Relaxed structures from a DFT study of the (22-41) twin boundary in WC-type WC

They can include metastable forms and reference structures, such as a clean host or a free molecule. Learned potentials proposed many of the starting structures, and made any amorphous part.

One form of the boundary (34 C and 34 W atoms), relaxed in r2SCAN:
68
Lattice="5.0449 0 0 2.5224 5.8554 0 0 0 24.5149" pbc="T T T"
C 2.78 3.857 0.191
W 1.102 2.484 0.546
C 2.782 1.112 0.891
W 3.622 5.586 1.242
C 5.306 4.214 1.6
W 3.621 2.848 1.962
C 5.302 1.48 2.281
W 3.617 0.093 2.641
C 2.779 4.56 3.031
W 6.131 3.219 3.386
C 2.759 1.864 3.698
W 1.095 0.435 4.034
C 5.283 4.97 4.383
C 5.158 2.119 4.858
W 3.62 3.569 4.91
W 3.638 0.802 5.377
C 2.797 5.43 5.806
W 1.295 1.96 6.486
C 4.771 3.444 6.891
W 6.434 4.681 7.149
C 2.423 0.381 7.446
W 3.946 1.749 7.943
C 2.275 3.071 8.258
W 3.946 4.473 8.55
C 7.301 5.823 8.893
W 1.43 1.342 9.27
C 4.778 2.742 9.656
W 6.468 4.098 9.99
C 4.784 5.463 10.314
W 3.942 0.983 10.693
C 2.261 2.358 11.042
W 3.944 3.735 11.393
C 2.263 5.106 11.744
W 1.421 0.625 12.091
C 4.787 1.998 12.449
W 6.465 3.372 12.803
C 4.785 4.743 13.148
W 3.945 0.269 13.5
C 2.261 1.642 13.858
W 3.947 3.008 14.219
C 2.266 4.375 14.538
W 3.95 5.762 14.899
C 4.788 1.295 15.289
W 1.436 2.637 15.644
C 4.809 3.991 15.955
W 6.472 5.42 16.291
C 2.284 0.886 16.641
C 2.409 3.736 17.116
W 3.947 2.287 17.167
W 3.929 5.054 17.634
C 4.77 0.426 18.063
W 6.272 3.896 18.743
C 2.796 2.412 19.148
W 1.133 1.174 19.407
C 5.144 5.474 19.703
W 3.621 4.106 20.2
C 5.292 2.784 20.515
W 3.621 1.382 20.807
C 0.266 0.033 21.15
W 6.137 4.513 21.527
C 2.789 3.113 21.914
W 1.099 1.757 22.247
C 2.784 0.393 22.571
W 3.625 4.873 22.95
C 5.306 3.498 23.299
W 3.624 2.12 23.65
C 5.305 0.749 24.001
W 6.146 5.23 24.348

One form of the boundary (34 C and 34 W atoms), relaxed in r2SCAN:
68
Lattice="5.0449 0 0 2.5224 5.8554 0 0 0 24.4619" pbc="T T T"
W 4.625 2.636 0.175
C 1.262 1.263 0.537
W 7.148 5.748 0.897
C 3.781 4.379 1.23
W 2.101 3 1.595
C 3.785 1.616 1.939
W 2.105 0.257 2.31
C 6.321 4.759 2.666
W 4.618 3.357 2.95
C 1.26 1.969 3.386
W 4.632 0.633 3.737
C 3.801 5.118 4.068
W 2.099 3.732 4.421
C 3.704 2.342 4.621
W 2.109 0.974 5.2
C 6.213 5.492 5.511
W 4.663 3.824 5.653
C 1.4 2.996 6.396
C 3.648 0.166 6.957
W 2.813 4.752 6.979
W 5.447 1.544 7.488
C 3.868 2.993 7.794
W 5.474 4.283 8.254
C 3.79 5.707 8.578
W 2.936 1.199 8.816
C 1.273 2.534 9.245
W 2.958 3.934 9.602
C 6.299 5.332 9.956
W 0.419 0.836 10.311
C 3.781 2.192 10.636
W 5.465 3.576 11.015
C 3.782 4.955 11.361
W 2.942 0.473 11.703
C 1.262 1.843 12.064
W 2.942 3.219 12.406
C 6.305 4.593 12.768
W 0.419 0.107 13.128
C 3.786 1.476 13.461
W 5.467 2.856 13.826
C 3.782 4.239 14.169
W 5.462 5.599 14.541
C 1.246 1.096 14.897
W 2.949 2.498 15.181
C 6.307 3.887 15.616
W 2.935 5.222 15.967
C 3.766 0.737 16.299
W 5.468 2.123 16.652
C 3.864 3.513 16.852
W 5.458 4.882 17.431
C 1.355 0.363 17.742
W 2.905 2.032 17.884
C 6.168 2.859 18.627
W 4.754 1.104 19.21
C 3.92 5.689 19.188
W 2.12 4.311 19.719
C 3.699 2.862 20.025
W 2.094 1.572 20.485
C 3.777 0.149 20.809
W 4.632 4.657 21.046
C 6.294 3.321 21.476
W 4.609 1.922 21.833
C 1.268 0.523 22.187
W 7.148 5.02 22.542
C 3.786 3.663 22.866
W 2.103 2.279 23.246
C 3.785 0.901 23.592
W 4.626 5.383 23.934
C 6.305 4.012 24.295

One form of the boundary (70 C and 70 W atoms), relaxed in r2SCAN:
140
Lattice="7.5673 5.8554 0 -2.5224 5.8554 0 0 0 25.6011" pbc="T T T"
W 2.292 4.886 0.21
W 4.817 10.742 0.191
C -1.068 3.509 0.553
C 3.973 3.511 0.556
W 2.291 2.136 0.913
W 4.816 7.997 0.894
C 1.449 6.62 1.257
C 6.505 6.625 1.254
W -0.229 5.245 1.621
W 4.82 5.255 1.609
C 3.983 9.736 1.95
C 1.456 3.873 1.967
W -0.237 2.5 2.32
W 2.29 8.352 2.299
C -1.072 6.958 2.694
C 3.978 6.98 2.677
W 2.295 5.606 3.006
W 4.805 11.477 3.031
C 3.969 4.267 3.328
C -1.067 4.258 3.388
W 2.283 2.844 3.732
W 4.805 8.727 3.712
C 6.467 7.401 4.014
C 1.457 7.319 4.084
W 4.848 5.998 4.444
W -0.236 5.964 4.484
C 3.931 10.398 4.694
C 1.431 4.555 4.755
W 2.305 9.132 5.015
W -0.253 3.162 5.18
C 1.439 1.895 5.464
C 3.848 7.781 5.496
W 2.338 6.23 5.783
C 3.994 4.969 6.059
C -1.018 4.89 6.181
W 2.376 3.531 6.505
W 4.893 9.526 6.493
W 0.267 0.715 6.736
C 6.3 7.928 6.912
C 1.061 6.918 7.221
W 2.709 8.215 7.534
W 0.206 5.114 7.933
C 3.719 3.707 8.031
W 5.257 5.126 7.988
C -1.392 6.493 8.498
C 3.673 6.579 8.496
W 5.264 7.939 8.757
W 0.234 7.877 8.876
C 1.116 3.477 9.084
C 3.604 9.319 9.166
W 5.254 10.659 9.45
W 2.771 4.796 9.502
C 6.118 6.184 9.785
C 1.088 6.147 9.858
W 0.229 1.701 10.152
W 2.764 7.539 10.23
C 6.104 8.923 10.494
C 3.603 3.072 10.591
W 0.227 4.441 10.847
W 5.281 4.45 10.896
C -1.466 5.815 11.225
C 3.602 5.812 11.261
W 0.229 7.177 11.611
W 5.279 7.19 11.594
C 1.057 2.7 11.923
C 3.596 8.567 11.959
W 2.749 4.075 12.308
W 5.272 9.936 12.293
C 1.068 5.442 12.645
C 6.117 5.453 12.654
W 0.228 0.968 12.991
W 2.753 6.825 13.011
C 1.072 8.2 13.356
C 6.113 8.201 13.354
W 0.229 3.714 13.694
W 2.754 9.575 13.713
C -1.46 5.086 14.054
C 3.595 5.091 14.058
W 0.225 6.455 14.409
W 5.274 6.466 14.422
C 1.062 1.975 14.751
C 3.589 7.838 14.767
W 2.755 3.359 15.099
W 5.281 9.211 15.12
C 1.067 4.731 15.478
C 6.116 4.753 15.494
W 0.24 0.234 15.832
W 2.75 6.105 15.807
C 1.076 7.444 16.129
C 6.112 7.453 16.188
W 0.24 2.984 16.513
W 2.762 8.867 16.533
C -1.422 4.31 16.814
C 3.587 4.392 16.885
W 0.197 5.713 17.245
W 5.281 5.747 17.285
C 1.114 1.313 17.495
C 3.614 7.155 17.556
W 2.74 2.579 17.816
W 5.298 8.549 17.98
C 1.197 3.93 18.296
C 3.606 9.816 18.264
W 2.706 5.481 18.583
C 1.051 6.742 18.859
C 6.062 6.821 18.981
W 0.152 2.184 19.294
W 2.669 8.18 19.305
W 4.778 10.996 19.536
C -1.256 3.782 19.712
C 3.984 4.793 20.022
W 2.336 3.496 20.335
W 4.839 6.597 20.733
W -0.212 6.585 20.789
C 1.326 8.003 20.831
C 1.372 5.132 21.297
C 6.436 5.217 21.299
W -0.219 3.771 21.558
W 4.81 3.834 21.676
C 3.929 8.234 21.884
C 1.441 2.392 21.967
W -0.21 1.052 22.25
W 2.274 6.915 22.302
C -1.074 5.527 22.586
C 3.957 5.564 22.659
W 2.281 4.171 23.03
W 4.816 10.01 22.952
C -1.059 2.788 23.295
C 1.442 8.639 23.392
W 4.817 7.27 23.648
W -0.236 7.261 23.697
C 6.511 5.896 24.025
C 1.443 5.899 24.062
W -0.234 4.521 24.394
W 4.815 4.534 24.412
C 3.988 9.011 24.723
C 1.449 3.144 24.76
W -0.227 1.775 25.093
W 2.296 7.636 25.109
C 3.977 6.268 25.446
C -1.072 6.258 25.454

One form of the boundary (34 C and 34 W atoms), relaxed in r2SCAN:
68
Lattice="5.0449 0 0 2.5224 5.8554 0 0 0 24.7899" pbc="T T T"
C 3.303 2.977 0.177
W 1.62 1.604 0.535
C 3.303 0.233 0.878
W 4.146 4.712 1.235
C 5.825 3.336 1.585
W 4.136 1.966 1.94
C 0.79 0.59 2.299
W 6.667 5.071 2.622
C 3.314 3.713 3
W 1.605 2.341 3.372
C 3.28 0.972 3.715
W 4.152 5.454 4.064
C 5.808 4.065 4.396
W 4.109 2.675 4.74
C 0.729 1.415 5.084
W 6.839 5.776 5.31
C 3.284 4.282 5.827
W 6.344 3.13 6.344
C 4.288 4.146 6.878
W 5.767 5.687 7.463
C 1.782 1.327 7.665
W 3.455 2.563 8.013
C 1.779 3.964 8.35
W 3.416 5.356 8.678
C 4.288 0.872 9.048
W 5.965 2.245 9.374
C 4.258 3.614 9.747
W 5.946 4.971 10.131
C 1.729 0.489 10.448
W 3.432 1.868 10.813
C 1.744 3.239 11.164
W 3.423 4.613 11.513
C 4.264 0.134 11.872
W 0.902 1.505 12.214
C 4.264 2.878 12.572
W 5.947 4.252 12.929
C 4.265 5.622 13.273
W 3.422 1.144 13.63
C 1.742 2.519 13.98
W 3.431 3.889 14.334
C 6.778 5.266 14.694
W 0.901 0.785 15.017
C 4.254 2.142 15.395
W 5.963 3.514 15.767
C 4.287 4.883 16.11
W 3.415 0.401 16.459
C 1.76 1.791 16.791
W 3.459 3.181 17.135
C 6.838 4.441 17.479
W 0.729 0.08 17.705
C 4.284 1.574 18.222
W 1.223 2.725 18.739
C 3.279 1.71 19.273
W 1.8 0.168 19.858
C 5.785 4.528 20.06
W 4.113 3.292 20.408
C 5.789 1.891 20.745
W 4.152 0.499 21.073
C 3.28 4.983 21.443
W 1.602 3.611 21.769
C 3.31 2.241 22.142
W 1.621 0.884 22.526
C 5.838 5.366 22.843
W 4.135 3.987 23.208
C 5.823 2.616 23.559
W 4.145 1.242 23.908
C 3.303 5.722 24.267
W 6.665 4.35 24.609

The cleaved cell (34 C and 34 W atoms), relaxed in r2SCAN:
68
Lattice="5.0449 0 0 2.5224 5.8554 0 0 0 37.5149" pbc="T T F"
W 1.33 2.055 7.001
C 4.893 3.367 7.3
W 6.393 4.762 7.583
C 2.348 0.37 7.846
W 3.984 1.718 8.252
C 2.259 3.079 8.552
W 3.947 4.471 8.875
C 7.324 5.844 9.256
W 1.44 1.343 9.646
C 4.778 2.73 10.004
W 6.47 4.107 10.335
C 4.79 5.466 10.681
W 3.95 0.99 11.047
C 2.263 2.368 11.392
W 3.945 3.74 11.738
C 2.264 5.11 12.097
W 1.425 0.629 12.451
C 4.792 2.005 12.802
W 6.469 3.377 13.157
C 4.79 4.746 13.503
W 3.95 0.273 13.855
C 2.265 1.646 14.213
W 3.95 3.012 14.573
C 2.269 4.38 14.893
W 3.953 5.768 15.254
C 4.792 1.301 15.643
W 1.439 2.643 16
C 4.812 3.996 16.31
W 6.475 5.426 16.647
C 2.288 0.892 16.996
W 3.951 2.294 17.52
C 2.412 3.743 17.473
W 3.932 5.062 17.989
C 4.773 0.434 18.417
W 6.273 3.909 19.1
C 2.798 2.425 19.503
W 1.133 1.188 19.762
C 5.145 5.489 20.061
W 3.622 4.122 20.556
C 5.294 2.799 20.871
W 3.621 1.399 21.165
C 0.267 0.049 21.507
W 6.138 4.53 21.883
C 2.789 3.129 22.269
W 1.098 1.775 22.602
C 2.783 0.409 22.929
W 3.624 4.891 23.307
C 5.307 3.516 23.657
W 3.624 2.138 24.004
C 5.302 0.767 24.358
W 6.145 5.248 24.706
C 2.781 3.876 25.06
W 1.102 2.502 25.421
C 2.782 1.13 25.765
W 3.627 5.609 26.109
C 5.307 4.233 26.474
W 3.615 2.867 26.825
C 5.317 1.505 27.173
W 3.613 0.116 27.529
C 2.782 4.595 27.866
W 6.133 3.22 28.267
C 2.756 1.877 28.616
W 1.092 0.467 28.924
C 5.23 5.005 29.201
W 3.671 3.573 29.6
C 5.154 2.131 29.853
W 3.837 0.653 30.286
C 2.625 5.117 30.514

The cleaved cell (34 C and 34 W atoms), relaxed in r2SCAN:
68
Lattice="5.0449 0 0 2.5224 5.8554 0 0 0 37.5149" pbc="T T F"
C 4.948 0.487 6.999
W 1.213 1.875 7.229
C 4.945 3.356 7.665
W 6.428 4.798 7.918
C 2.346 0.374 8.316
W 3.96 1.693 8.592
C 2.298 3.102 8.901
W 3.966 4.446 9.248
C 7.315 5.82 9.649
W 1.44 1.342 9.987
C 4.78 2.729 10.343
W 6.482 4.092 10.692
C 4.79 5.458 11.042
W 3.948 0.98 11.407
C 2.271 2.357 11.75
W 3.953 3.727 12.098
C 2.271 5.1 12.457
W 1.429 0.618 12.805
C 4.796 1.993 13.159
W 6.474 3.366 13.514
C 4.793 4.735 13.86
W 3.954 0.262 14.212
C 2.269 1.634 14.57
W 3.955 3 14.932
C 2.273 4.367 15.251
W 3.958 5.754 15.611
C 4.796 1.288 16.001
W 1.444 2.63 16.356
C 4.817 3.983 16.667
W 6.481 5.412 17.005
C 2.293 0.878 17.353
C 2.418 3.728 17.829
W 3.958 2.28 17.877
W 3.938 5.047 18.346
C 4.778 0.421 18.774
W 6.277 3.885 19.454
C 2.802 2.403 19.86
W 1.138 1.164 20.12
C 5.152 5.466 20.419
W 3.626 4.099 20.911
C 5.298 2.776 21.228
W 3.626 1.375 21.521
C 0.271 0.025 21.864
W 6.142 4.506 22.238
C 2.793 3.106 22.626
W 1.102 1.75 22.96
C 2.787 0.384 23.285
W 3.628 4.866 23.663
C 5.309 3.49 24.013
W 3.628 2.112 24.36
C 5.306 0.742 24.715
W 6.148 5.222 25.059
C 2.786 3.85 25.419
W 1.108 2.479 25.78
C 2.79 1.104 26.122
W 3.624 5.583 26.468
C 5.306 4.205 26.834
W 3.626 2.846 27.181
C 5.319 1.469 27.511
W 3.612 0.081 27.87
C 2.772 4.583 28.259
W 6.149 3.209 28.64
C 2.794 1.818 28.963
W 1.068 0.457 29.263
C 5.225 4.966 29.668
W 3.703 3.5 29.933
C 5.205 2.106 30.215
W 3.722 0.795 30.516
